Relaxed structures from a DFT study of these cases, among others:
- the reaction Ga* + F* + HCl(g) → GaCl* + HF(g) at a top Ga atom (originally bonded to 6 F) on GaF3(01-12) at its sixfold site
- the reaction GaCl* + 2 F* → Ga vacancy + GaF2Cl(g) at a top Ga atom (originally bonded to 6 F) on GaF3(01-12) at its sixfold site
- the reaction Ga* + 3 F* → Ga vacancy + GaF3(g) at a top Ga atom (originally bonded to 6 F) on GaF3(01-12) at its sixfold site
- the reaction Ga* + 3 F* + HCl(g) → Ga vacancy + GaF2Cl(g) + HF(g) at a top Ga atom (originally bonded to 6 F) on GaF3(01-12) at its sixfold site
- the vacancy left by removing a top Ga atom (originally bonded to 6 F) and 3 F on GaF3(01-12) at its sixfold site
- the etch reaction GaF3(s) + HCl(g) → GaF2Cl(g) + HF(g) of bulk GaF3 (R-3c)
- gaseous GaF2Cl
- the reaction Ga* + F* + SiCl4(g) → GaCl* + SiFCl3(g) at a top Ga atom (originally bonded to 6 F) on GaF3(01-12) at its sixfold site

They can include metastable forms and reference structures, such as a clean host or a free molecule. Learned potentials proposed many of the starting structures, and made any amorphous part.

A slab (141 F and 47 Ga atoms), relaxed in r2SCAN+rVV10 with the first 56 atoms held:
188
Lattice="14.2072 0 0 0.9766 14.1736 0 0 0 30" pbc="T T F"
F 6.819 0.623 6
F 13.922 0.623 6
F 3.511 4.167 6.001
F 10.614 4.166 6
F 7.306 7.71 6
F 14.411 7.71 6
F 3.999 11.253 6
F 11.103 11.253 6
F 2.131 0.551 7.268
F 9.235 0.551 7.268
F 4.355 1.89 7.332
F 11.459 1.89 7.331
F 5.927 4.095 7.269
F 13.031 4.095 7.268
F 1.047 5.433 7.332
F 8.151 5.433 7.331
F 2.62 7.638 7.269
F 9.723 7.638 7.268
F 4.843 8.977 7.332
F 11.947 8.977 7.331
F 6.415 11.182 7.269
F 13.519 11.181 7.269
F 1.536 12.52 7.332
F 8.639 12.52 7.331
Ga 0.254 0.226 7.605
Ga 7.357 0.226 7.605
Ga 4.05 3.77 7.606
Ga 11.153 3.77 7.605
Ga 0.742 7.313 7.606
Ga 7.846 7.313 7.605
Ga 4.538 10.857 7.606
Ga 11.642 10.857 7.605
Ga 3.792 0.278 8.02
Ga 10.896 0.278 8.02
Ga 0.484 3.821 8.02
Ga 7.588 3.821 8.02
Ga 4.28 7.365 8.02
Ga 11.384 7.365 8.02
Ga 0.973 10.908 8.02
Ga 8.076 10.908 8.02
F 7.137 2.047 8.249
F 14.241 2.047 8.249
F 2.252 3.317 8.225
F 9.355 3.317 8.225
F 3.829 5.591 8.25
F 10.933 5.591 8.249
F 6.048 6.86 8.226
F 13.151 6.86 8.225
F 7.626 9.134 8.249
F 14.729 9.134 8.25
F 2.74 10.403 8.226
F 9.844 10.403 8.225
F 4.318 12.678 8.249
F 11.421 12.678 8.249
F 6.536 13.947 8.225
F 13.639 13.947 8.225
F 4.571 3.425 9.452
F 11.652 3.454 9.48
F 1.263 7.004 9.467
F 8.357 7.016 9.487
F 5.053 10.542 9.482
F 12.173 10.538 9.468
F 1.751 14.066 9.47
F 8.866 14.087 9.463
F 3.387 0.901 9.692
F 10.538 0.872 9.718
F 7.208 4.424 9.705
F 14.276 4.389 9.701
F 3.913 7.986 9.707
F 11.04 7.958 9.721
F 7.717 11.511 9.71
F 14.828 11.507 9.718
F 5.771 0.9 10.821
F 2.43 4.394 10.781
F 4.803 5.784 10.776
F 12.883 0.88 10.89
F 1.006 2.217 10.862
F 8.103 2.26 10.894
F 9.546 4.425 10.92
F 11.91 5.785 10.892
F 6.265 7.99 10.888
F 13.374 7.992 10.933
F 1.521 9.322 10.874
F 8.622 9.336 10.892
F 2.97 11.503 10.889
F 10.075 11.534 10.852
F 5.294 12.879 10.866
F 12.418 12.874 10.885
Ga 0.477 0.45 11.226
Ga 7.576 0.477 11.213
Ga 4.239 4.022 11.187
Ga 11.364 4.012 11.239
Ga 0.972 7.552 11.234
Ga 11.87 11.095 11.225
Ga 8.072 7.571 11.267
Ga 4.772 11.085 11.253
Ga 4.027 0.486 11.42
Ga 11.135 0.468 11.495
Ga 0.711 3.994 11.459
Ga 7.78 4.037 11.481
Ga 4.538 7.539 11.459
Ga 11.621 7.557 11.507
Ga 1.223 11.089 11.487
Ga 8.333 11.114 11.48
F 14.605 5.827 11.739
F 2.236 0.058 11.839
F 9.323 0.065 11.836
F 3.74 2.299 11.842
F 10.836 2.296 11.848
F 5.968 3.623 11.823
F 13.117 3.587 11.844
F 7.492 5.86 11.819
F 2.726 7.117 11.825
F 9.819 7.135 11.845
F 11.325 9.391 11.844
F 6.524 10.685 11.824
F 13.624 10.675 11.829
F 8.016 12.947 11.818
F 4.255 9.358 11.885
F 0.935 12.921 11.856
F 3.771 4.706 12.878
F 0.136 1.088 13.017
F 7.188 1.097 12.984
F 11.023 4.642 13.012
F 0.76 8.185 13.038
F 7.704 8.175 13.038
F 11.537 11.736 13
F 4.437 11.76 13.017
F 4.648 0.164 13.171
F 1.275 3.561 13.199
F 4.975 6.972 13.199
F 1.793 10.752 13.236
F 8.92 10.814 13.21
F 11.683 0.127 13.254
F 8.137 3.71 13.281
F 12.141 7.212 13.272
F 1.235 5.87 14.06
F 6.83 11.814 14.331
Ga 4.246 5.653 14.399
F 8.527 5.952 14.409
F 2.524 0.794 14.544
F 9.596 1.093 14.455
F 11.904 2.417 14.468
F 12.386 9.491 14.466
F 13.903 11.502 14.493
F 9.232 13.124 14.457
F 13.377 4.398 14.603
F 10.006 8.006 14.608
F 1.922 13.032 14.554
Ga 0.69 0.679 14.701
Ga 7.813 0.736 14.67
Ga 11.537 4.215 14.72
F 5.855 4.885 14.699
Ga 1.254 7.575 14.718
F 5.452 9.556 14.666
Ga 5.081 11.254 14.682
Ga 12.08 11.299 14.695
Ga 8.151 7.799 14.803
Ga 4.379 0.514 14.983
Ga 1.089 4.219 15.022
F 3.128 7.114 14.978
Ga 11.377 0.682 15.112
Ga 7.936 4.307 15.115
Ga 11.85 7.745 15.137
Ga 1.523 11.205 15.105
Ga 8.575 11.374 15.066
F 3.057 4.477 15.228
F 9.851 3.825 15.335
F 6.203 0.173 15.383
F 7.512 2.414 15.367
F 13.771 7.379 15.399
F 1.466 9.246 15.384
F 8.141 9.578 15.386
F 10.435 10.935 15.408
F 3.381 11.004 15.401
F 12.001 12.996 15.435
F 13.264 0.371 15.457
F 0.801 2.377 15.476
F 11.467 5.888 15.486
F 4.927 12.987 15.544
F 4.455 2.104 15.649
F 6.778 7.322 15.757
F 0.865 4.982 16.577
F 10.996 1.235 16.719
F 1.06 11.584 16.738
F 8.172 11.983 16.652
F 7.664 4.701 16.771
F 11.622 8.329 16.759

A slab (141 F and 47 Ga atoms), relaxed in r2SCAN+rVV10 with the first 56 atoms held:
188
Lattice="14.2072 0 0 0.9766 14.1736 0 0 0 30" pbc="T T F"
F 6.819 0.623 6
F 13.922 0.623 6
F 3.511 4.167 6.001
F 10.614 4.166 6
F 7.306 7.71 6
F 14.411 7.71 6
F 3.999 11.253 6
F 11.103 11.253 6
F 2.131 0.551 7.268
F 9.235 0.551 7.268
F 4.355 1.89 7.332
F 11.459 1.89 7.331
F 5.927 4.095 7.269
F 13.031 4.095 7.268
F 1.047 5.433 7.332
F 8.151 5.433 7.331
F 2.62 7.638 7.269
F 9.723 7.638 7.268
F 4.843 8.977 7.332
F 11.947 8.977 7.331
F 6.415 11.182 7.269
F 13.519 11.181 7.269
F 1.536 12.52 7.332
F 8.639 12.52 7.331
Ga 0.254 0.226 7.605
Ga 7.357 0.226 7.605
Ga 4.05 3.77 7.606
Ga 11.153 3.77 7.605
Ga 0.742 7.313 7.606
Ga 7.846 7.313 7.605
Ga 4.538 10.857 7.606
Ga 11.642 10.857 7.605
Ga 3.792 0.278 8.02
Ga 10.896 0.278 8.02
Ga 0.484 3.821 8.02
Ga 7.588 3.821 8.02
Ga 4.28 7.365 8.02
Ga 11.384 7.365 8.02
Ga 0.973 10.908 8.02
Ga 8.076 10.908 8.02
F 7.137 2.047 8.249
F 14.241 2.047 8.249
F 2.252 3.317 8.225
F 9.355 3.317 8.225
F 3.829 5.591 8.25
F 10.933 5.591 8.249
F 6.048 6.86 8.226
F 13.151 6.86 8.225
F 7.626 9.134 8.249
F 14.729 9.134 8.25
F 2.74 10.403 8.226
F 9.844 10.403 8.225
F 4.318 12.678 8.249
F 11.421 12.678 8.249
F 6.536 13.947 8.225
F 13.639 13.947 8.225
F 4.552 3.434 9.471
F 11.681 3.434 9.455
F 1.257 7.009 9.472
F 8.382 7.015 9.472
F 12.15 10.547 9.48
F 5.068 10.551 9.461
F 1.747 14.071 9.467
F 8.842 14.056 9.473
F 3.42 0.869 9.717
F 10.512 0.86 9.717
F 7.185 4.437 9.678
F 14.319 4.424 9.705
F 3.956 7.966 9.727
F 11.052 7.979 9.712
F 7.699 11.495 9.719
F 14.793 11.512 9.709
F 8.113 2.21 10.804
F 9.58 4.425 10.815
F 4.819 5.768 10.795
F 6.302 8.028 10.838
F 5.764 0.876 10.883
F 12.854 0.87 10.872
F 1.004 2.231 10.854
F 2.466 4.428 10.886
F 11.923 5.781 10.879
F 13.385 7.992 10.895
F 1.5 9.349 10.886
F 2.941 11.543 10.859
F 10.031 11.508 10.906
F 5.287 12.885 10.915
F 12.379 12.871 10.912
F 8.601 9.333 10.977
Ga 0.462 0.472 11.214
Ga 7.567 0.461 11.224
Ga 4.282 4.041 11.235
Ga 11.377 4.004 11.203
Ga 0.986 7.551 11.249
Ga 4.735 11.095 11.205
Ga 11.846 11.089 11.236
Ga 8.048 7.535 11.251
Ga 7.823 3.991 11.391
Ga 4.016 0.498 11.497
Ga 11.114 0.475 11.494
Ga 0.719 4.017 11.469
Ga 4.564 7.541 11.526
Ga 11.647 7.556 11.486
Ga 1.197 11.108 11.474
Ga 8.28 11.106 11.492
F 2.212 0.066 11.845
F 10.824 2.299 11.834
F 6.034 3.556 11.792
F 13.113 3.567 11.796
F 0.404 5.838 11.821
F 7.504 5.802 11.758
F 2.719 7.14 11.814
F 9.833 7.156 11.791
F 0.909 12.937 11.839
F 9.305 0.059 11.855
F 3.734 2.32 11.853
F 4.225 9.427 11.854
F 11.332 9.385 11.862
F 6.474 10.731 11.864
F 13.596 10.705 11.856
F 8.011 12.931 11.866
F 7.195 1.1 13.014
F 14.27 1.077 12.991
F 11.029 4.604 12.991
F 3.971 4.696 13.016
F 0.678 8.188 13.024
F 11.441 11.73 13.011
F 4.342 11.824 12.998
F 8.443 3.514 13.08
F 5.136 7.162 13.143
F 7.733 8.039 13.1
F 1.217 3.594 13.197
F 12.213 7.204 13.24
F 1.748 10.832 13.246
F 4.562 0.204 13.291
F 11.599 0.161 13.284
F 8.719 10.776 13.311
F 8.96 5.852 13.847
F 6.418 4.721 14.277
F 1.517 5.921 14.327
F 2.451 1.085 14.394
F 4.94 2.607 14.429
F 13.366 4.517 14.408
F 10.197 8.06 14.501
F 12.458 9.554 14.453
F 13.817 11.731 14.486
F 2.082 13.09 14.541
F 9.502 0.976 14.568
F 11.82 2.458 14.59
F 6.458 11.098 14.647
Ga 0.653 0.715 14.681
Ga 7.704 0.775 14.737
Ga 11.577 4.276 14.698
Ga 4.518 4.413 14.745
Ga 8.151 4.396 14.75
Ga 8.468 7.501 14.701
Ga 1.302 7.753 14.718
Ga 12.017 11.318 14.693
Ga 4.785 11.683 14.725
F 8.841 13.068 14.66
Ga 0.991 4.231 15.046
F 2.996 8.001 14.988
Ga 4.239 0.976 15.085
Ga 12.013 7.768 15.11
Ga 1.393 11.296 15.09
Ga 11.346 0.644 15.154
F 2.805 3.783 15.228
Ga 8.475 11.111 15.151
F 13.207 0.235 15.369
F 0.487 2.366 15.447
F 7.659 2.621 15.372
F 9.847 3.987 15.443
F 13.827 7.314 15.375
F 8.088 9.167 15.432
F 0.905 9.519 15.363
F 3.366 10.841 15.375
F 10.352 10.842 15.379
F 6.081 0.519 15.518
F 11.488 5.928 15.488
F 11.827 12.972 15.475
F 4.844 13.255 15.557
F 7.913 6.206 15.889
F 4.741 5.414 16.126
F 0.584 4.796 16.643
F 3.813 1.505 16.684
F 11.665 8.375 16.707
F 8.007 11.589 16.745
F 1.194 11.888 16.713
F 10.994 1.169 16.775

A slab (141 F and 47 Ga atoms), relaxed in r2SCAN+rVV10 with the first 56 atoms held:
188
Lattice="14.2072 0 0 0.9766 14.1736 0 0 0 30" pbc="T T F"
F 6.819 0.623 6
F 13.922 0.623 6
F 3.511 4.167 6.001
F 10.614 4.166 6
F 7.306 7.71 6
F 14.411 7.71 6
F 3.999 11.253 6
F 11.103 11.253 6
F 2.131 0.551 7.268
F 9.235 0.551 7.268
F 4.355 1.89 7.332
F 11.459 1.89 7.331
F 5.927 4.095 7.269
F 13.031 4.095 7.268
F 1.047 5.433 7.332
F 8.151 5.433 7.331
F 2.62 7.638 7.269
F 9.723 7.638 7.268
F 4.843 8.977 7.332
F 11.947 8.977 7.331
F 6.415 11.182 7.269
F 13.519 11.181 7.269
F 1.536 12.52 7.332
F 8.639 12.52 7.331
Ga 0.254 0.226 7.605
Ga 7.357 0.226 7.605
Ga 4.05 3.77 7.606
Ga 11.153 3.77 7.605
Ga 0.742 7.313 7.606
Ga 7.846 7.313 7.605
Ga 4.538 10.857 7.606
Ga 11.642 10.857 7.605
Ga 3.792 0.278 8.02
Ga 10.896 0.278 8.02
Ga 0.484 3.821 8.02
Ga 7.588 3.821 8.02
Ga 4.28 7.365 8.02
Ga 11.384 7.365 8.02
Ga 0.973 10.908 8.02
Ga 8.076 10.908 8.02
F 7.137 2.047 8.249
F 14.241 2.047 8.249
F 2.252 3.317 8.225
F 9.355 3.317 8.225
F 3.829 5.591 8.25
F 10.933 5.591 8.249
F 6.048 6.86 8.226
F 13.151 6.86 8.225
F 7.626 9.134 8.249
F 14.729 9.134 8.25
F 2.74 10.403 8.226
F 9.844 10.403 8.225
F 4.318 12.678 8.249
F 11.421 12.678 8.249
F 6.536 13.947 8.225
F 13.639 13.947 8.225
F 4.556 3.436 9.477
F 11.683 3.437 9.456
F 1.255 7.009 9.473
F 8.375 7.014 9.488
F 12.153 10.543 9.476
F 5.069 10.55 9.459
F 1.75 14.072 9.466
F 8.848 14.052 9.462
F 3.416 0.874 9.715
F 10.511 0.868 9.712
F 14.321 4.424 9.706
F 7.168 4.466 9.667
F 3.964 7.962 9.731
F 11.039 7.966 9.717
F 7.7 11.494 9.717
F 14.793 11.514 9.708
F 8.105 2.216 10.77
F 9.58 4.422 10.792
F 4.826 5.765 10.802
F 5.763 0.884 10.87
F 12.859 0.877 10.863
F 1.004 2.236 10.853
F 2.472 4.43 10.9
F 11.922 5.779 10.889
F 6.311 8.011 10.856
F 13.377 7.986 10.893
F 1.498 9.348 10.883
F 2.942 11.54 10.853
F 10.037 11.515 10.89
F 5.288 12.888 10.905
F 12.382 12.873 10.898
F 8.608 9.327 10.977
Ga 0.464 0.473 11.212
Ga 7.566 0.463 11.205
Ga 4.287 4.042 11.244
Ga 11.376 4.007 11.206
Ga 0.982 7.553 11.249
Ga 4.738 11.096 11.204
Ga 11.847 11.091 11.231
Ga 8.057 7.535 11.28
Ga 7.824 3.996 11.352
Ga 4.017 0.498 11.49
Ga 11.119 0.475 11.483
Ga 0.718 4.019 11.471
Ga 4.564 7.541 11.536
Ga 11.639 7.558 11.492
Ga 1.199 11.108 11.472
Ga 8.288 11.106 11.488
F 2.214 0.073 11.845
F 9.305 0.069 11.843
F 10.824 2.301 11.829
F 6.051 3.572 11.811
F 13.108 3.575 11.806
F 0.405 5.838 11.824
F 7.553 5.788 11.817
F 2.717 7.141 11.814
F 9.834 7.13 11.824
F 0.912 12.938 11.836
F 8.005 12.94 11.845
F 3.746 2.321 11.856
F 4.229 9.426 11.853
F 11.327 9.387 11.857
F 6.477 10.732 11.857
F 13.598 10.706 11.85
F 7.197 1.115 12.988
F 14.28 1.081 12.987
F 8.471 3.465 13.032
F 10.982 4.608 12.998
F 4.006 4.689 13.034
F 0.656 8.187 13.019
F 11.457 11.738 13.003
F 4.33 11.833 12.985
F 5.147 7.152 13.144
F 7.753 8.053 13.123
F 1.219 3.6 13.198
F 12.195 7.205 13.247
F 1.75 10.822 13.242
F 4.555 0.199 13.284
F 11.622 0.156 13.262
F 8.753 10.804 13.282
F 8.851 5.828 14.136
F 2.465 1.096 14.424
F 4.96 2.612 14.432
F 13.37 4.543 14.39
F 1.521 5.925 14.357
F 9.531 0.999 14.517
F 11.866 2.458 14.54
F 6.459 4.689 14.491
F 10.16 8.073 14.492
F 12.448 9.555 14.461
F 13.832 11.73 14.488
F 2.094 13.091 14.514
F 8.955 13.065 14.526
F 6.485 11.243 14.601
Ga 0.665 0.712 14.676
Ga 7.736 0.722 14.689
Ga 8.189 4.206 14.707
Ga 11.59 4.27 14.689
Ga 1.28 7.763 14.717
Ga 12.032 11.328 14.688
Ga 4.786 11.724 14.714
Ga 4.498 4.407 14.781
Ga 8.404 7.637 14.798
F 2.978 8.046 14.916
Ga 11.369 0.658 15.128
Ga 4.264 0.973 15.086
Ga 0.986 4.229 15.05
Ga 11.972 7.769 15.109
Ga 8.507 11.212 15.133
Ga 1.411 11.293 15.086
F 2.79 3.741 15.227
F 13.221 0.227 15.362
F 6.103 0.43 15.444
F 0.471 2.364 15.435
F 7.669 2.515 15.39
F 9.874 3.883 15.445
F 13.802 7.325 15.368
F 8.098 9.384 15.415
F 0.895 9.527 15.379
F 3.385 10.847 15.362
F 10.378 10.884 15.392
F 11.465 5.912 15.484
F 11.848 12.997 15.456
F 4.8 13.283 15.575
F 4.593 5.51 16.091
F 7.722 6.757 16.136
F 0.561 4.776 16.648
F 11.002 1.214 16.736
F 3.919 1.54 16.691
F 11.621 8.359 16.71
F 8.052 11.845 16.682
F 1.235 11.912 16.702

A slab (141 F and 47 Ga atoms), relaxed in r2SCAN+rVV10 with the first 56 atoms held:
188
Lattice="14.2072 0 0 0.9766 14.1736 0 0 0 30" pbc="T T F"
F 6.819 0.623 6
F 13.922 0.623 6
F 3.511 4.167 6.001
F 10.614 4.166 6
F 7.306 7.71 6
F 14.411 7.71 6
F 3.999 11.253 6
F 11.103 11.253 6
F 2.131 0.551 7.268
F 9.235 0.551 7.268
F 4.355 1.89 7.332
F 11.459 1.89 7.331
F 5.927 4.095 7.269
F 13.031 4.095 7.268
F 1.047 5.433 7.332
F 8.151 5.433 7.331
F 2.62 7.638 7.269
F 9.723 7.638 7.268
F 4.843 8.977 7.332
F 11.947 8.977 7.331
F 6.415 11.182 7.269
F 13.519 11.181 7.269
F 1.536 12.52 7.332
F 8.639 12.52 7.331
Ga 0.254 0.226 7.605
Ga 7.357 0.226 7.605
Ga 4.05 3.77 7.606
Ga 11.153 3.77 7.605
Ga 0.742 7.313 7.606
Ga 7.846 7.313 7.605
Ga 4.538 10.857 7.606
Ga 11.642 10.857 7.605
Ga 3.792 0.278 8.02
Ga 10.896 0.278 8.02
Ga 0.484 3.821 8.02
Ga 7.588 3.821 8.02
Ga 4.28 7.365 8.02
Ga 11.384 7.365 8.02
Ga 0.973 10.908 8.02
Ga 8.076 10.908 8.02
F 7.137 2.047 8.249
F 14.241 2.047 8.249
F 2.252 3.317 8.225
F 9.355 3.317 8.225
F 3.829 5.591 8.25
F 10.933 5.591 8.249
F 6.048 6.86 8.226
F 13.151 6.86 8.225
F 7.626 9.134 8.249
F 14.729 9.134 8.25
F 2.74 10.403 8.226
F 9.844 10.403 8.225
F 4.318 12.678 8.249
F 11.421 12.678 8.249
F 6.536 13.947 8.225
F 13.639 13.947 8.225
F 4.563 3.424 9.466
F 11.638 3.458 9.49
F 1.256 7.045 9.458
F 8.379 6.989 9.452
F 5.053 10.548 9.487
F 12.165 10.547 9.472
F 1.743 14.064 9.48
F 8.867 14.083 9.466
F 3.396 0.876 9.705
F 10.535 0.871 9.718
F 14.255 4.334 9.697
F 7.241 4.429 9.713
F 3.936 7.985 9.709
F 11.013 7.979 9.707
F 7.715 11.513 9.714
F 14.83 11.5 9.726
F 5.773 0.869 10.832
F 2.445 4.367 10.813
F 4.826 5.756 10.759
F 6.258 7.977 10.823
F 12.884 0.882 10.911
F 1.012 2.198 10.877
F 8.123 2.261 10.917
F 11.887 5.796 10.88
F 13.359 8.025 10.887
F 1.515 9.334 10.917
F 8.617 9.336 10.884
F 2.967 11.5 10.922
F 10.058 11.532 10.875
F 5.293 12.857 10.917
F 12.409 12.88 10.888
F 9.559 4.441 10.96
Ga 0.48 0.443 11.243
Ga 7.579 0.477 11.21
Ga 4.256 4.02 11.224
Ga 8.045 7.566 11.187
Ga 11.866 11.104 11.226
Ga 11.376 4.019 11.259
Ga 0.955 7.563 11.262
Ga 4.761 11.057 11.263
Ga 4.026 0.475 11.442
Ga 11.133 0.479 11.494
Ga 0.715 3.987 11.453
Ga 7.793 4.044 11.501
Ga 4.531 7.497 11.476
Ga 11.62 7.575 11.472
Ga 1.21 11.09 11.505
Ga 8.321 11.11 11.484
F 14.581 5.818 11.582
F 9.321 0.061 11.839
F 10.82 2.301 11.842
F 6.004 3.584 11.806
F 7.51 5.882 11.839
F 2.717 7.084 11.75
F 9.786 7.149 11.8
F 11.306 9.406 11.835
F 6.526 10.673 11.834
F 8.032 12.936 11.85
F 2.238 0.041 11.856
F 3.759 2.285 11.865
F 13.115 3.584 11.857
F 4.276 9.334 11.897
F 13.605 10.693 11.852
F 0.929 12.919 11.873
F 3.833 4.705 12.924
F 7.177 1.105 12.977
F 7.569 8.232 12.972
F 11.492 11.765 12.997
F 0.143 1.055 13.054
F 11.11 4.664 13.053
F 0.683 8.088 13.065
F 4.447 11.686 13.06
F 4.635 0.16 13.211
F 1.185 3.544 13.2
F 5.058 6.936 13.157
F 12.185 7.25 13.216
F 11.672 0.13 13.26
F 8.232 3.843 13.314
F 8.854 10.726 13.255
F 1.763 10.771 13.266
F 0.497 5.755 13.918
F 10.061 8.183 14.137
F 9.555 1.07 14.439
F 11.788 2.464 14.374
F 5.97 4.536 14.417
F 2.809 6.943 14.429
F 6.812 11.734 14.383
F 9.214 13.084 14.44
F 2.519 0.8 14.538
Ga 4.293 5.629 14.502
F 12.379 9.571 14.466
F 13.882 11.578 14.504
Ga 8.33 7.996 14.58
Ga 7.781 0.694 14.652
Ga 5.039 11.167 14.728
Ga 12.066 11.372 14.687
Ga 0.695 0.704 14.754
Ga 11.441 4.231 14.817
Ga 1.047 7.337 14.82
F 5.533 9.496 14.829
F 1.886 13.041 14.765
F 8.124 6.263 14.85
Ga 4.34 0.449 15.033
Ga 1.012 4.324 15.012
Ga 11.772 7.828 15.039
Ga 11.355 0.737 15.089
Ga 7.694 4.243 15.138
F 2.885 4.353 15.134
Ga 1.467 11.072 15.139
Ga 8.56 11.382 15.079
F 13.241 4.256 15.329
F 1.354 9.115 15.338
F 6.186 0.09 15.358
F 7.466 2.339 15.377
F 9.72 3.94 15.366
F 11.293 5.994 15.351
F 3.337 10.89 15.41
F 10.406 10.953 15.388
F 13.236 0.508 15.483
F 0.851 2.464 15.51
F 13.535 7.515 15.53
F 8.114 9.468 15.542
F 11.966 13.052 15.455
F 4.885 12.905 15.558
F 4.4 1.919 15.932
F 4.914 6.358 15.947
F 1.132 5.831 16.182
F 11.042 8.377 16.53
F 10.958 1.333 16.68
F 8.171 11.893 16.695
F 7.523 4.605 16.815
F 0.982 11.4 16.776

A slab (141 F and 47 Ga atoms), relaxed in r2SCAN+rVV10 with the first 56 atoms held:
188
Lattice="14.2072 0 0 0.9766 14.1736 0 0 0 30" pbc="T T F"
F 6.819 0.623 6
F 13.922 0.623 6
F 3.511 4.167 6.001
F 10.614 4.166 6
F 7.306 7.71 6
F 14.411 7.71 6
F 3.999 11.253 6
F 11.103 11.253 6
F 2.131 0.551 7.268
F 9.235 0.551 7.268
F 4.355 1.89 7.332
F 11.459 1.89 7.331
F 5.927 4.095 7.269
F 13.031 4.095 7.268
F 1.047 5.433 7.332
F 8.151 5.433 7.331
F 2.62 7.638 7.269
F 9.723 7.638 7.268
F 4.843 8.977 7.332
F 11.947 8.977 7.331
F 6.415 11.182 7.269
F 13.519 11.181 7.269
F 1.536 12.52 7.332
F 8.639 12.52 7.331
Ga 0.254 0.226 7.605
Ga 7.357 0.226 7.605
Ga 4.05 3.77 7.606
Ga 11.153 3.77 7.605
Ga 0.742 7.313 7.606
Ga 7.846 7.313 7.605
Ga 4.538 10.857 7.606
Ga 11.642 10.857 7.605
Ga 3.792 0.278 8.02
Ga 10.896 0.278 8.02
Ga 0.484 3.821 8.02
Ga 7.588 3.821 8.02
Ga 4.28 7.365 8.02
Ga 11.384 7.365 8.02
Ga 0.973 10.908 8.02
Ga 8.076 10.908 8.02
F 7.137 2.047 8.249
F 14.241 2.047 8.249
F 2.252 3.317 8.225
F 9.355 3.317 8.225
F 3.829 5.591 8.25
F 10.933 5.591 8.249
F 6.048 6.86 8.226
F 13.151 6.86 8.225
F 7.626 9.134 8.249
F 14.729 9.134 8.25
F 2.74 10.403 8.226
F 9.844 10.403 8.225
F 4.318 12.678 8.249
F 11.421 12.678 8.249
F 6.536 13.947 8.225
F 13.639 13.947 8.225
F 8.42 6.974 9.448
F 4.536 3.456 9.477
F 11.629 3.467 9.497
F 1.312 6.993 9.454
F 5.066 10.539 9.466
F 12.17 10.522 9.459
F 1.735 14.09 9.478
F 8.83 14.087 9.475
F 3.411 0.852 9.723
F 10.514 0.855 9.715
F 7.213 4.431 9.706
F 14.27 4.444 9.684
F 11.042 7.926 9.733
F 3.921 7.966 9.713
F 7.7 11.523 9.703
F 14.811 11.53 9.702
F 2.425 4.432 10.821
F 6.304 7.957 10.765
F 13.405 7.966 10.77
F 8.666 9.341 10.79
F 1.563 9.357 10.81
F 5.731 0.869 10.89
F 12.842 0.871 10.881
F 0.978 2.245 10.894
F 8.082 2.239 10.942
F 9.53 4.425 10.887
F 4.806 5.775 10.903
F 2.973 11.531 10.866
F 10.071 11.505 10.854
F 12.4 12.851 10.89
F 11.909 5.757 10.955
F 5.293 12.873 10.952
Ga 0.437 0.469 11.236
Ga 7.54 0.456 11.234
Ga 4.212 4.014 11.246
Ga 1.017 7.584 11.201
Ga 8.137 7.567 11.183
Ga 4.767 11.088 11.219
Ga 11.872 11.074 11.21
Ga 11.318 3.991 11.289
Ga 0.668 4.043 11.424
Ga 11.099 0.446 11.495
Ga 3.988 0.483 11.517
Ga 7.776 4.038 11.488
Ga 11.713 7.539 11.512
Ga 4.584 7.555 11.461
Ga 1.222 11.105 11.456
Ga 8.328 11.084 11.452
F 9.288 0.015 11.808
F 2.181 0.057 11.849
F 10.79 2.263 11.846
F 5.969 3.579 11.764
F 13.088 3.574 11.801
F 0.444 5.88 11.783
F 7.552 5.89 11.831
F 6.521 10.653 11.807
F 13.627 10.666 11.809
F 0.907 12.923 11.843
F 8.013 12.899 11.844
F 3.682 2.306 11.858
F 2.769 7.19 11.87
F 9.88 7.19 11.891
F 4.282 9.37 11.856
F 11.388 9.361 11.862
F 0.598 8.328 12.88
F 7.708 8.329 12.856
F 7.113 1.01 13.018
F 14.239 1.069 13.023
F 3.771 4.639 13.012
F 4.4 11.621 13.025
F 11.48 11.653 12.993
F 10.898 4.574 13.071
F 1.179 3.766 13.189
F 12.495 7.241 13.219
F 5.317 7.278 13.187
F 8.845 10.731 13.212
F 1.771 10.794 13.21
F 11.605 0.062 13.257
F 4.446 0.204 13.315
F 8.25 3.798 13.269
F 6.032 4.291 14.219
F 13.114 4.428 14.325
Ga 6.688 7.997 14.347
F 9.411 0.79 14.383
Ga 13.889 7.928 14.449
F 13.825 11.598 14.418
F 2.303 0.951 14.538
F 11.521 2.352 14.488
F 0.707 6.269 14.458
F 6.697 11.48 14.458
F 12.552 9.398 14.566
Ga 7.619 0.557 14.72
Ga 4.909 11.177 14.72
Ga 12.04 11.175 14.665
F 8.934 12.914 14.691
F 1.836 13.03 14.699
Ga 0.502 0.689 14.751
F 4.4 2.511 14.821
Ga 4.237 4.359 14.79
F 7.408 6.443 14.837
F 5.37 9.301 14.752
Ga 11.279 4.148 14.859
Ga 0.66 4.369 14.929
Ga 11.178 0.559 15.11
Ga 7.653 4.185 15.113
Ga 8.495 11.024 15.088
Ga 1.37 11.101 15.069
Ga 4.081 0.615 15.203
F 0.873 9.212 15.174
F 7.89 9.161 15.209
F 10.383 10.636 15.3
F 3.262 10.674 15.338
F 5.949 0.243 15.433
F 7.552 2.264 15.402
F 0.388 2.471 15.373
F 2.433 4.217 15.411
F 9.499 4.179 15.403
F 11.382 5.986 15.42
F 11.834 12.834 15.438
F 4.721 12.861 15.426
F 13.061 0.334 15.47
F 4.457 5.878 15.612
F 13.307 7.404 16.123
F 11.921 3.995 16.636
F 14.287 4.973 16.62
F 10.67 1.029 16.707
F 7.097 4.552 16.713
F 1.006 11.424 16.736
F 8.123 11.356 16.751
F 3.659 0.934 16.858
Ga 12.593 5.775 16.864
F 12.222 6.274 18.457
